Relaxed point defects in NaIrSSe (P3m1)

Each is one defect in a periodic cell, named by the atoms that it adds and removes. Nearby atoms may have rearranged, and its site needn't be the most stable one. Unless it was free, the lattice is the bulk crystal's, which may come from another functional.

One interstitial Ir atom (Ir13Na12S12Se12, charge +3), loosely relaxed in r2SCAN+rVV10:
49
Lattice="7.4211 0 -6.367 -3.7106 6.4269 -6.367 3.7106 6.4269 6.367" pbc="T T T"
Ir 3.726 6.435 -9.78
Se 3.721 4.297 -8.489
Se 1.865 7.492 -8.509
Se 5.524 7.467 -8.3
Na -0.016 6.404 -6.461
Na 5.547 3.256 -6.415
Na 3.622 6.367 -6.405
Na 7.359 6.381 -6.285
Na 5.552 9.613 -6.313
S -0.037 8.556 -4.652
S 3.724 2.164 -4.546
S 7.437 2.187 -4.511
S -1.831 5.366 -4.527
S 1.814 5.366 -4.525
S 5.555 5.379 -4.509
S 3.764 8.6 -4.506
S 7.43 8.559 -4.478
S 5.6 11.798 -4.483
Ir 1.936 9.695 -3.706
Ir 1.85 3.212 -3.394
Ir 5.553 3.239 -3.376
Ir 3.683 6.46 -3.392
Ir 5.567 9.642 -3.387
Ir -0.007 6.359 -3.32
Ir 7.421 6.425 -3.331
Se 3.645 10.694 -2.158
Se 1.872 1.073 -2.144
Se -0.017 4.228 -2.1
Se 3.698 4.304 -2.15
Se 7.364 4.289 -2.066
Se 5.554 7.5 -2.104
Se 9.317 7.497 -2.134
Ir 0.281 8.731 -2.075
Se 1.899 7.05 -1.78
Se -0.346 10.981 -1.783
Na 5.519 3.164 -0.208
Na 1.839 3.276 -0.073
Na 7.536 6.464 -0.091
Na 5.546 9.631 -0.07
Na 0.066 0.198 0.01
Na 3.845 6.339 0.022
Na 1.932 9.661 0.041
S 5.65 5.384 1.828
S 3.727 8.546 1.828
S 1.846 5.319 1.877
Ir 7.43 6.432 2.932
Ir 3.74 6.392 2.968
Ir 1.866 9.621 2.996
Ir 1.793 3.245 3.068

One interstitial Ir atom (Ir13Na12S12Se12, charge +1), loosely relaxed in r2SCAN+rVV10:
49
Lattice="7.4211 0 -6.367 -3.7106 6.4269 -6.367 3.7106 6.4269 6.367" pbc="T T T"
Ir 3.738 6.47 -9.825
Se 3.722 4.321 -8.501
Se 5.575 7.513 -8.51
Se 1.927 7.517 -8.445
Na 5.536 3.179 -6.402
Na 0.278 6.444 -6.387
Na 3.75 6.411 -6.371
Na 5.479 9.478 -6.377
Na 1.881 3.195 -6.334
Na 1.921 9.68 -6.344
Ir -2.519 7.041 -5.9
S 7.529 2.153 -4.587
S 7.392 8.599 -4.558
S -1.752 5.445 -4.518
S 5.548 5.351 -4.529
S 0.091 8.581 -4.494
S 3.71 8.557 -4.454
S 3.662 2.104 -4.39
S 1.902 5.308 -4.435
S 5.46 11.784 -4.429
Ir 5.556 3.221 -3.389
Ir 7.411 6.444 -3.406
Ir 0.045 6.419 -3.335
Ir 3.729 6.407 -3.31
Ir 1.882 9.626 -3.282
Ir 5.557 9.646 -3.329
Ir 1.853 3.2 -3.204
Se 9.186 7.575 -2.157
Se -0.048 4.287 -2.052
Se 7.437 4.298 -2.143
Se 5.591 7.496 -2.093
Se -0.015 10.645 -2.09
Se 3.779 4.28 -2.044
Se 1.883 7.482 -2.024
Se 3.738 10.676 -1.974
Se 1.762 1.009 -1.895
Na 10.125 5.923 -0.343
Na 2.001 3.371 -0.047
Na -0.001 6.432 -0.038
Na 3.737 6.475 0.024
Na 1.819 9.7 -0.047
Na 7.19 6.467 0.064
S 1.881 5.389 1.834
S 3.768 8.564 1.931
S 5.569 5.37 1.996
Ir 1.859 9.665 2.936
Ir 1.881 3.227 2.959
Ir 3.685 6.43 3.09
Ir 7.403 6.415 3.18

One interstitial Ir atom (Ir13Na12S12Se12, charge +2, atomic moments summing to 0.9 μB), loosely relaxed in r2SCAN+rVV10:
49
Lattice="7.4211 0 -6.367 -3.7106 6.4269 -6.367 3.7106 6.4269 6.367" pbc="T T T"
Ir 3.699 6.421 -9.768
Se 3.712 4.291 -8.487
Se 1.861 7.495 -8.501
Se 5.505 7.452 -8.358
Na -0.013 6.402 -6.457
Na 5.548 3.252 -6.415
Na 3.632 6.378 -6.403
Na 7.355 6.395 -6.291
Na 5.544 9.599 -6.32
S 3.723 2.162 -4.552
S -0.038 8.559 -4.64
S 7.444 2.176 -4.514
S -1.839 5.375 -4.527
S 1.821 5.368 -4.529
S 5.559 5.383 -4.514
S 3.748 8.599 -4.524
S 7.424 8.563 -4.484
S 5.572 11.786 -4.513
Ir 1.909 9.7 -3.699
Ir 1.854 3.214 -3.387
Ir 5.56 3.232 -3.38
Ir 3.69 6.467 -3.383
Ir 5.558 9.639 -3.38
Ir -0.01 6.377 -3.324
Ir 7.425 6.43 -3.331
Se 3.644 10.7 -2.157
Se 1.873 1.077 -2.132
Se -0.017 4.236 -2.105
Se 3.708 4.299 -2.147
Se 7.372 4.285 -2.075
Se 5.555 7.502 -2.1
Se 9.32 7.498 -2.13
Ir 0.307 8.731 -2.026
Se 1.905 7.034 -1.78
Se -0.338 10.98 -1.786
Na 5.536 3.17 -0.196
Na 1.838 3.275 -0.07
Na 7.519 6.459 -0.091
Na 5.545 9.636 -0.071
Na 0.045 0.182 0.02
Na 3.847 6.339 0.021
Na 1.953 9.674 0.053
S 5.657 5.401 1.797
S 3.732 8.545 1.832
S 1.854 5.321 1.874
Ir 7.431 6.437 2.948
Ir 3.756 6.39 2.974
Ir 1.864 9.626 2.997
Ir 1.812 3.23 3.068

S in place of one Na atom (Ir12Na11S13Se12, charge +1), loosely relaxed in r2SCAN+rVV10:
48
Lattice="7.4211 0 -6.367 -3.7106 6.4269 -6.367 3.7106 6.4269 6.367" pbc="T T T"
Ir 3.736 6.448 -9.878
Se 3.761 4.306 -8.487
Se 1.903 7.517 -8.467
Se 5.527 7.471 -8.507
Na 5.643 9.625 -6.457
Na 5.645 3.102 -6.4
Na 1.847 3.252 -6.378
Na 3.72 6.41 -6.365
Na -0.025 6.456 -6.4
S 6.591 12.461 -5.731
S 3.734 2.163 -4.493
S 7.47 2.258 -4.5
S -1.741 5.368 -4.531
S 1.874 5.377 -4.482
S 5.567 5.353 -4.507
S 0.016 8.572 -4.508
S 3.735 8.555 -4.526
S 7.435 8.576 -4.537
S 5.429 11.713 -4.259
Ir 7.44 6.44 -3.374
Ir 1.861 9.643 -3.387
Ir 5.576 9.62 -3.365
Ir 1.872 3.217 -3.343
Ir 5.592 3.241 -3.336
Ir 0.025 6.428 -3.33
Ir 3.722 6.434 -3.337
Se 1.835 1.075 -2.083
Se 0.014 4.272 -2.091
Se 3.719 4.292 -2.063
Se 7.45 4.326 -2.073
Se 1.87 7.532 -2.07
Se 5.593 7.505 -2.093
Se 9.293 7.504 -2.142
Se 0.046 10.727 -2.116
Se 3.682 10.69 -2.068
Na 7.421 6.536 -0.061
Na 1.868 3.175 -0.035
Na 5.591 3.233 -0.036
Na 0.007 6.383 -0.039
Na 3.697 6.454 -0.033
Na 1.802 9.723 -0.035
S 5.579 5.37 1.834
S 3.735 8.586 1.846
S 1.871 5.354 1.855
Ir 1.884 3.242 3.028
Ir 3.723 6.43 2.991
Ir 7.396 6.446 3.023
Ir 1.887 9.653 2.978

S in place of one Na atom (Ir12Na11S13Se12, charge -1), loosely relaxed in r2SCAN+rVV10:
48
Lattice="7.4211 0 -6.367 -3.7106 6.4269 -6.367 3.7106 6.4269 6.367" pbc="T T T"
Ir 3.721 6.18 -9.91
Se 1.956 7.452 -8.63
Se 5.46 7.465 -8.612
Se 3.707 4.191 -8.39
Na 5.487 3.147 -6.49
Na -0.131 6.415 -6.433
Na 3.671 6.417 -6.443
Na 7.373 6.356 -6.422
Na 1.88 9.574 -6.427
Na 5.625 9.575 -6.442
S 7.44 1.003 -5.446
S 7.429 2.882 -4.702
S 3.742 2.136 -4.558
S 5.543 11.577 -4.552
S -1.789 5.177 -4.544
S 1.851 5.357 -4.532
S 5.504 5.403 -4.506
S 3.712 8.517 -4.504
S 7.422 8.525 -4.493
S -0.009 8.564 -4.54
Ir 1.869 3.18 -3.401
Ir 5.571 3.268 -3.377
Ir -0.03 6.38 -3.397
Ir 7.425 6.417 -3.359
Ir 1.846 9.611 -3.373
Ir 3.678 6.408 -3.324
Ir 5.548 9.558 -3.323
Se 1.914 1.04 -2.148
Se 0.021 4.247 -2.116
Se 3.681 4.243 -2.069
Se 7.425 4.306 -2.052
Se 9.297 7.413 -2.081
Se 1.798 7.479 -2.075
Se 0.044 10.705 -2.063
Se 3.696 10.686 -2.109
Se 5.564 7.425 -2.03
Na 1.955 3.145 -0.121
Na 3.717 6.397 -0.038
Na 7.587 6.413 -0.022
Na 1.826 9.616 -0.047
Na 5.539 9.617 -0.043
S 5.582 5.316 1.819
S 3.721 8.529 1.836
S 1.902 5.404 1.856
Ir 7.455 6.382 2.94
Ir 1.867 3.28 2.997
Ir 3.748 6.406 3.011
Ir 1.882 9.554 3.027

S in place of one Ir atom (Ir11Na12S13Se12, charge +1), loosely relaxed in r2SCAN+rVV10:
48
Lattice="7.4211 0 -6.367 -3.7106 6.4269 -6.367 3.7106 6.4269 6.367" pbc="T T T"
Na 3.707 6.422 -12.699
S 3.708 6.423 -9.797
Se 3.693 4.34 -8.539
Se 1.907 7.467 -8.541
Se 5.546 7.476 -8.545
Na 5.535 3.254 -6.426
Na 0.052 6.425 -6.426
Na 5.543 9.589 -6.428
Na 3.717 6.428 -6.342
S 7.426 2.373 -4.66
S -1.652 5.229 -4.659
S 5.336 11.65 -4.662
S 3.694 2.151 -4.515
S 1.871 5.364 -4.472
S 5.555 5.364 -4.479
S 0.028 8.578 -4.533
S 3.705 8.552 -4.477
S 7.423 8.556 -4.511
Ir 5.576 3.204 -3.369
Ir -0.003 6.416 -3.373
Ir 5.555 9.64 -3.368
Ir 1.852 3.21 -3.332
Ir 3.714 6.425 -3.319
Ir 7.418 6.43 -3.334
Ir 1.851 9.639 -3.337
Se -0.007 4.295 -2.081
Se 3.724 4.268 -2.068
Se 7.419 4.27 -2.094
Se 1.837 7.491 -2.07
Se 5.569 7.516 -2.062
Se -0.003 10.686 -2.051
Se 3.713 10.706 -2.081
Se 1.876 1.073 -2.05
Se 9.259 7.506 -2.049
Na 1.898 3.255 -0.06
Na 7.358 6.441 -0.06
Na 5.612 3.26 -0.009
Na 0.022 6.373 0.001
Na 3.709 6.425 -0.007
Na 1.873 9.571 -0.048
Na 5.503 9.651 0.003
S 1.874 5.364 1.908
S 5.551 5.366 1.907
S 3.71 8.545 1.91
Ir 1.856 3.214 2.999
Ir 7.422 6.418 3.007
Ir 1.856 9.647 3.014
Ir 3.71 6.421 3.068

S in place of one Ir atom (Ir11Na12S13Se12, charge -3), loosely relaxed in r2SCAN+rVV10:
48
Lattice="7.4211 0 -6.367 -3.7106 6.4269 -6.367 3.7106 6.4269 6.367" pbc="T T T"
Na 3.793 6.43 -10.237
Se 3.769 3.774 -8.381
Se 5.706 7.602 -8.449
Se 1.352 7.791 -8.354
S 2.708 5.935 -7.921
Na 5.617 3.139 -6.474
Na 1.82 3.406 -6.452
Na 0.1 6.323 -6.452
Na 5.676 9.759 -6.525
Na 4.315 6.785 -6.275
S -1.558 5.195 -4.766
S 7.414 2.428 -4.745
S 5.355 11.676 -4.749
S 3.665 2.181 -4.613
S 5.592 5.353 -4.574
S 7.451 8.531 -4.635
S 0.002 8.563 -4.597
S 3.689 8.606 -4.575
S 1.877 5.362 -4.527
Ir 5.555 9.588 -3.463
Ir 1.85 3.213 -3.405
Ir 5.549 3.259 -3.443
Ir 0.046 6.416 -3.411
Ir 3.717 6.436 -3.411
Ir 7.444 6.422 -3.443
Ir 1.841 9.648 -3.441
Se 1.782 1.027 -2.164
Se -0.009 4.274 -2.159
Se 7.426 4.284 -2.174
Se 5.578 7.482 -2.152
Se 9.327 7.453 -2.179
Se 0.009 10.746 -2.178
Se 3.701 10.714 -2.222
Se 3.694 4.307 -2.129
Se 1.875 7.521 -2.137
Na 1.848 9.678 -0.17
Na 1.876 3.096 -0.149
Na 5.607 3.273 -0.065
Na 0.091 6.398 -0.14
Na 3.743 6.44 -0.126
Na 7.482 6.488 -0.149
S 5.56 5.332 1.72
S 1.86 5.355 1.72
S 3.763 8.56 1.722
Ir 1.876 3.252 2.913
Ir 3.709 6.41 2.875
Ir 7.332 6.453 2.892
Ir 1.916 9.574 2.883

S in place of one Ir atom (Ir11Na12S13Se12, charge -2, atomic moments summing to 0.7 μB), loosely relaxed in r2SCAN+rVV10:
48
Lattice="7.4211 0 -6.367 -3.7106 6.4269 -6.367 3.7106 6.4269 6.367" pbc="T T T"
Na 3.791 6.437 -10.244
Se 3.74 3.848 -8.452
Se 5.71 7.596 -8.464
Se 1.42 7.721 -8.442
S 2.719 5.926 -7.809
Na 5.608 3.153 -6.49
Na 1.799 3.372 -6.451
Na 0.079 6.346 -6.46
Na 5.692 9.756 -6.529
Na 4.386 6.815 -6.245
S 7.427 2.441 -4.764
S -1.548 5.196 -4.77
S 5.331 11.656 -4.722
S 3.67 2.173 -4.627
S 5.591 5.34 -4.555
S 7.443 8.528 -4.628
S 0.007 8.568 -4.609
S 3.678 8.594 -4.563
S 1.888 5.364 -4.534
Ir 5.549 9.589 -3.456
Ir 1.851 3.21 -3.414
Ir 5.573 3.234 -3.447
Ir 0.054 6.418 -3.427
Ir 3.717 6.429 -3.406
Ir 7.439 6.417 -3.435
Ir 1.833 9.647 -3.441
Se 1.786 1.04 -2.156
Se 0 4.287 -2.167
Se 7.437 4.273 -2.173
Se 9.314 7.463 -2.169
Se 3.689 10.709 -2.214
Se 0.008 10.752 -2.177
Se 3.701 4.291 -2.136
Se 1.873 7.521 -2.141
Se 5.576 7.476 -2.138
Na 1.833 9.669 -0.171
Na 1.879 3.137 -0.15
Na 5.602 3.252 -0.079
Na 0.104 6.403 -0.138
Na 3.719 6.437 -0.123
Na 7.466 6.459 -0.148
S 5.535 5.332 1.724
S 1.863 5.364 1.737
S 3.743 8.565 1.739
Ir 1.884 3.255 2.906
Ir 3.706 6.424 2.889
Ir 7.331 6.444 2.891
Ir 1.899 9.612 2.894

Se in place of one Na atom (Ir12Na11S12Se13, charge -1), loosely relaxed in r2SCAN+rVV10:
48
Lattice="7.4211 0 -6.367 -3.7106 6.4269 -6.367 3.7106 6.4269 6.367" pbc="T T T"
Ir 3.655 6.458 -9.544
Se 1.748 7.552 -8.37
Se 5.58 7.599 -8.394
Se 3.668 4.245 -8.344
Na 5.615 3.094 -6.394
Na -0.167 6.41 -6.445
Na 7.372 6.436 -6.412
Na 3.691 6.473 -6.415
Na 5.806 9.911 -6.38
S 1.812 5.431 -4.593
S -0.045 8.58 -4.587
S 3.758 8.602 -4.583
S 7.353 2.083 -4.455
S 3.698 2.158 -4.517
S 5.555 5.348 -4.548
S 7.444 8.581 -4.499
S 5.555 11.844 -4.396
S -1.964 5.416 -4.239
Ir 1.85 9.659 -3.46
Ir 1.828 3.257 -3.428
Ir 7.412 6.434 -3.38
Ir -0.034 6.48 -3.368
Ir 3.703 6.452 -3.412
Ir 5.556 9.661 -3.353
Ir 5.536 3.225 -3.338
Se -0.018 10.758 -2.323
Se 1.762 1.149 -2.171
Se 1.86 7.528 -2.175
Se 0.009 4.322 -2.09
Se 3.654 4.32 -2.122
Se 7.419 4.298 -2.102
Se 5.554 7.488 -2.109
Se 9.3 7.457 -2.135
Se 3.677 10.691 -2.127
Na 1.743 3.098 -0.057
Na 5.575 3.248 -0.073
Na 3.73 6.39 -0.09
Na 1.939 9.289 -0.066
Na 7.563 6.436 -0.027
Na 5.527 9.65 -0.048
Se 0.892 11.701 0.027
S 1.803 5.367 1.757
S 5.601 5.395 1.765
S 3.677 8.647 1.817
Ir 1.808 3.232 2.944
Ir 3.692 6.461 2.876
Ir 7.377 6.46 3.04
Ir 1.832 9.661 3.062

Se in place of one Ir atom (Ir11Na12S12Se13, charge -1), loosely relaxed in r2SCAN+rVV10:
48
Lattice="7.4211 0 -6.367 -3.7106 6.4269 -6.367 3.7106 6.4269 6.367" pbc="T T T"
Se 3.71 6.425 -10.489
Se 3.701 4.186 -8.391
Se 1.774 7.544 -8.39
Se 5.664 7.536 -8.384
Na 3.717 6.429 -6.498
Na 1.879 3.211 -6.384
Na 5.49 3.223 -6.409
Na 0.07 6.446 -6.413
Na 5.594 9.568 -6.4
S 7.416 2.447 -4.577
S -1.571 5.19 -4.566
S 5.278 11.606 -4.564
S 3.709 2.12 -4.491
S 1.894 5.348 -4.496
S 5.559 5.373 -4.512
S 3.7 8.539 -4.504
S -0.005 8.557 -4.506
S 7.431 8.573 -4.49
Ir 1.866 3.199 -3.339
Ir 5.56 3.236 -3.346
Ir 0.032 6.398 -3.344
Ir 3.715 6.417 -3.341
Ir 7.414 6.43 -3.345
Ir 1.847 9.611 -3.345
Ir 5.535 9.61 -3.334
Se 1.859 1.072 -2.066
Se 0.027 4.27 -2.059
Se 3.709 4.28 -2.061
Se 7.41 4.296 -2.073
Se 1.866 7.482 -2.061
Se 5.557 7.479 -2.062
Se 9.25 7.488 -2.066
Se 0.004 10.674 -2.079
Se 3.685 10.675 -2.058
Na 1.902 3.22 -0.036
Na 5.547 3.191 -0.022
Na -0.003 6.436 -0.012
Na 3.716 6.421 -0.018
Na 7.359 6.44 -0.033
Na 1.851 9.574 -0.025
S 5.545 5.337 1.88
S 1.868 5.374 1.871
S 3.731 8.546 1.874
Ir 1.85 3.231 3.019
Ir 3.709 6.415 3.031
Ir 7.391 6.398 3.039
Ir 1.88 9.617 3.038
Na 3.699 6.398 6.055

Se in place of one Ir atom (Ir11Na12S12Se13, charge -3), loosely relaxed in r2SCAN+rVV10:
48
Lattice="7.4211 0 -6.367 -3.7106 6.4269 -6.367 3.7106 6.4269 6.367" pbc="T T T"
Se 4.545 6.885 -11.246
Se 3.714 4.275 -8.426
Se 1.814 7.51 -8.401
Se 5.659 7.518 -8.304
Na 3.694 6.424 -6.527
Na 1.903 3.267 -6.388
Na 5.441 3.251 -6.423
Na 7.401 6.412 -6.36
Na -0.009 6.541 -6.417
Na 5.515 9.472 -6.37
Na 1.838 9.557 -6.373
S 5.245 11.571 -4.668
S 7.367 2.668 -4.638
S -1.365 5.079 -4.643
S 3.713 2.124 -4.479
S 1.91 5.367 -4.468
S 5.519 5.385 -4.475
S 3.705 8.512 -4.477
S 7.433 8.582 -4.486
S 0.007 8.554 -4.436
Ir 1.869 3.184 -3.338
Ir 5.536 3.254 -3.307
Ir 0.083 6.378 -3.28
Ir 3.71 6.422 -3.277
Ir 7.398 6.439 -3.335
Ir 1.872 9.617 -3.326
Ir 5.548 9.613 -3.339
Se 1.858 1.054 -2.063
Se 9.216 7.51 -2.055
Se 0.042 10.639 -2.056
Se 3.723 10.699 -2.058
Se 0.043 4.242 -2.023
Se 3.672 4.269 -1.988
Se 7.389 4.316 -2.032
Se 1.876 7.514 -1.994
Se 5.568 7.503 -2.018
Na 10.409 5.988 -0.275
Na 1.892 3.055 -0.005
Na 3.693 6.4 0.015
Na 7.269 6.428 0.009
Na 1.871 9.579 -0.023
S 5.521 5.334 1.887
S 1.857 5.367 1.9
S 3.739 8.518 1.89
Ir 7.386 6.404 3.015
Ir 1.891 9.618 3.043
Ir 1.845 3.265 3.079
Ir 3.7 6.403 3.074

Se in place of one Ir atom (Ir11Na12S12Se13, charge -2, atomic moments summing to 0.7 μB), loosely relaxed in r2SCAN+rVV10:
48
Lattice="7.4211 0 -6.367 -3.7106 6.4269 -6.367 3.7106 6.4269 6.367" pbc="T T T"
Se 4.512 6.87 -11.27
Se 5.589 7.486 -8.47
Se 3.709 4.267 -8.42
Se 1.822 7.511 -8.38
Na 3.693 6.404 -6.51
Na 1.916 3.249 -6.382
Na 5.435 3.249 -6.409
Na 7.383 6.41 -6.379
Na 0.009 6.54 -6.417
Na 5.493 9.444 -6.397
Na 1.846 9.571 -6.368
S 5.232 11.572 -4.662
S 7.382 2.624 -4.582
S -1.397 5.117 -4.591
S 3.719 2.126 -4.458
S 1.921 5.357 -4.458
S 5.529 5.386 -4.471
S 3.709 8.509 -4.474
S 7.429 8.585 -4.502
S 0.016 8.558 -4.449
Ir 1.877 3.187 -3.318
Ir 5.552 3.246 -3.298
Ir 0.079 6.38 -3.287
Ir 3.717 6.419 -3.274
Ir 7.41 6.444 -3.34
Ir 1.877 9.614 -3.325
Ir 5.547 9.613 -3.346
Se 9.22 7.527 -2.065
Se 0.049 10.637 -2.059
Se 3.725 10.694 -2.057
Se 1.853 1.053 -2.045
Se 0.039 4.244 -2.014
Se 3.689 4.271 -1.985
Se 7.4 4.331 -2.028
Se 1.88 7.511 -1.991
Se 5.575 7.505 -2.027
Na 10.36 5.964 -0.298
Na 1.899 3.081 -0.005
Na 3.71 6.41 0.018
Na 7.251 6.446 0.019
Na 1.887 9.587 -0.019
S 5.529 5.337 1.902
S 1.868 5.382 1.893
S 3.751 8.527 1.9
Ir 7.388 6.406 3.032
Ir 1.892 9.635 3.037
Ir 1.844 3.268 3.065
Ir 3.706 6.41 3.079

Na in place of one S atom (Ir12Na13S11Se12, charge +1), loosely relaxed in r2SCAN+rVV10:
48
Lattice="7.4211 0 -6.367 -3.7106 6.4269 -6.367 3.7106 6.4269 6.367" pbc="T T T"
Ir 3.705 6.497 -9.734
Se 3.655 4.349 -8.506
Se 1.87 7.516 -8.476
Se 5.538 7.505 -8.479
Na 5.147 3.456 -6.436
Na 0.022 6.402 -6.367
Na 3.675 6.486 -6.377
Na 1.927 9.641 -6.385
Na 5.535 9.583 -6.38
Na 7.409 2.15 -5.519
S 3.705 2.135 -4.479
S -1.842 5.347 -4.472
S 1.866 5.331 -4.465
S 5.608 5.372 -4.504
S -0.004 8.519 -4.513
S 3.714 8.571 -4.496
S 7.443 8.587 -4.469
S 5.534 11.813 -4.503
Ir 5.633 3.185 -3.366
Ir 1.84 9.616 -3.358
Ir 1.879 3.207 -3.282
Ir 0 6.409 -3.308
Ir 3.734 6.425 -3.346
Ir 7.431 6.433 -3.311
Ir 5.558 9.657 -3.349
Se 3.791 4.295 -2.138
Se 7.436 4.254 -2.114
Se 1.863 7.486 -2.077
Se 5.569 7.512 -2.073
Se -0.025 10.635 -2.146
Se 3.69 10.701 -2.079
Se 1.837 1.069 -1.99
Se 0.005 4.261 -1.987
Se 9.286 7.503 -1.994
Na 2.27 3.447 -0.068
Na 0.007 12.374 -0.067
Na 0.007 6.449 -0.004
Na 7.403 6.418 -0.005
Na 3.744 6.498 0.011
Na 1.898 9.57 0.017
Na 5.484 9.629 0.02
S 1.857 5.372 1.882
S 5.548 5.365 1.888
S 3.714 8.569 1.961
Ir 1.801 3.169 2.993
Ir 3.697 6.407 3.077
Ir 7.405 6.431 3.057
Ir 1.845 9.655 3.086

Na in place of one S atom (Ir12Na13S11Se12, charge -1, atomic moments summing to 1.6 μB), relaxed in r2SCAN+rVV10:
48
Lattice="7.4211 0 -6.367 -3.7106 6.4269 -6.367 3.7106 6.4269 6.367" pbc="T T T"
Ir 3.706 6.382 -9.784
Se 1.91 7.535 -8.554
Se 5.503 7.524 -8.551
Se 3.643 4.207 -8.386
Na 5.227 3.369 -6.404
Na 0.04 6.419 -6.388
Na 3.679 6.462 -6.439
Na 7.404 6.458 -6.389
Na 5.55 9.59 -6.444
Na 7.428 2.148 -5.167
S 3.661 2.151 -4.47
S -1.832 5.303 -4.466
S 1.849 5.335 -4.484
S 5.558 5.394 -4.517
S 0.038 8.549 -4.52
S 3.711 8.57 -4.546
S 7.447 8.573 -4.488
S 5.537 11.759 -4.517
Ir 5.534 3.238 -3.415
Ir 3.708 6.441 -3.364
Ir 1.866 9.629 -3.371
Ir 5.555 9.629 -3.368
Ir 1.852 3.217 -3.28
Ir -0.003 6.414 -3.325
Ir 7.426 6.429 -3.329
Se 7.429 4.218 -2.186
Se 1.855 7.511 -2.077
Se 5.548 7.492 -2.08
Se 3.721 10.696 -2.084
Se 1.861 1.085 -1.986
Se -0.017 4.273 -1.982
Se 3.676 4.37 -2.022
Se 9.284 7.478 -1.988
Se 0.103 10.697 -2.026
Na 5.621 3.218 -0.074
Na 2.169 3.423 -0.036
Na 7.399 6.396 -0.022
Na 3.708 6.494 0.016
Na 1.911 9.608 0.017
Na 5.51 9.607 0.019
Na 0.028 12.481 -0.037
S 1.888 5.401 1.891
S 5.557 5.374 1.872
S 3.713 8.567 1.946
Ir 1.9 3.231 2.959
Ir 7.416 6.431 3.04
Ir 3.717 6.424 3.083
Ir 1.85 9.631 3.09

Na in place of one S atom (Ir12Na13S11Se12, charge -3), loosely relaxed in r2SCAN+rVV10:
48
Lattice="7.4211 0 -6.367 -3.7106 6.4269 -6.367 3.7106 6.4269 6.367" pbc="T T T"
Ir 3.711 6.294 -9.845
Se 1.944 7.546 -8.637
Se 5.475 7.548 -8.63
Se 3.628 4.092 -8.266
Na 3.682 6.444 -6.502
Na 5.556 9.606 -6.5
Na 5.323 3.285 -6.391
Na 0.057 6.431 -6.408
Na 7.39 6.471 -6.409
Na 7.431 2.149 -4.854
S 3.714 8.568 -4.571
S 3.627 2.165 -4.462
S -1.824 5.274 -4.469
S 1.84 5.34 -4.495
S 5.522 5.406 -4.537
S 0.065 8.579 -4.532
S 7.449 8.564 -4.5
S 5.547 11.717 -4.53
Ir 5.452 3.276 -3.472
Ir 3.701 6.44 -3.372
Ir 7.425 6.42 -3.352
Ir 1.874 9.633 -3.376
Ir 5.557 9.615 -3.375
Ir 1.843 3.226 -3.268
Ir -0.007 6.424 -3.344
Se 7.423 4.184 -2.264
Se 1.855 7.529 -2.075
Se 5.535 7.473 -2.076
Se 3.747 10.694 -2.081
Se 1.888 1.095 -1.98
Se -0.037 4.292 -1.975
Se 9.277 7.458 -1.983
Se 3.579 4.435 -1.897
Se 0.2 10.74 -1.913
Na 5.596 3.218 -0.138
Na 2.048 3.382 -0.02
Na 7.398 6.377 -0.04
Na 3.682 6.504 0.032
Na 1.936 9.625 0.034
Na 5.52 9.575 0.039
Na 0.051 12.603 -0.027
S 1.915 5.42 1.893
S 5.56 5.375 1.855
S 3.716 8.571 1.961
Ir 1.98 3.286 2.906
Ir 7.425 6.429 3.02
Ir 3.723 6.425 3.094
Ir 1.847 9.63 3.098

Na in place of one S atom (Ir12Na13S11Se12, charge -2, atomic moments summing to 0.8 μB), loosely relaxed in r2SCAN+rVV10:
48
Lattice="7.4211 0 -6.367 -3.7106 6.4269 -6.367 3.7106 6.4269 6.367" pbc="T T T"
Ir 3.741 6.324 -9.818
Se 5.504 7.516 -8.572
Se 1.953 7.55 -8.615
Se 3.629 4.144 -8.322
Na 3.67 6.445 -6.473
Na 5.538 9.602 -6.467
Na 5.292 3.333 -6.405
Na 0.072 6.428 -6.407
Na 7.405 2.136 -4.967
S 3.707 8.569 -4.562
S 3.653 2.175 -4.465
S -1.813 5.275 -4.482
S 1.845 5.329 -4.487
S 5.536 5.41 -4.518
S 0.053 8.557 -4.531
S 7.437 8.568 -4.489
S 5.558 11.739 -4.526
Ir 5.493 3.286 -3.45
Ir 3.704 6.439 -3.37
Ir 1.872 9.641 -3.377
Ir 5.547 9.626 -3.373
Ir 1.85 3.217 -3.275
Ir 0.001 6.414 -3.336
Ir 7.423 6.427 -3.334
Se 7.42 4.209 -2.211
Se 1.853 7.522 -2.079
Se 5.536 7.485 -2.076
Se 3.726 10.704 -2.089
Se 1.887 1.088 -1.986
Se -0.027 4.279 -1.984
Se 9.285 7.473 -1.98
Se 0.12 10.707 -2.008
Se 3.595 4.414 -1.929
Na 5.59 3.216 -0.122
Na 0.046 12.547 -0.053
Na 2.08 3.392 -0.022
Na 7.408 6.402 -0.028
Na -0.01 6.454 -0.023
Na 3.688 6.498 0.027
Na 1.91 9.607 0.018
Na 5.516 9.584 0.028
S 1.901 5.409 1.904
S 5.569 5.388 1.854
S 3.714 8.569 1.951
Ir 1.932 3.24 2.966
Ir 7.434 6.44 3.023
Ir 3.732 6.427 3.091
Ir 1.848 9.629 3.088
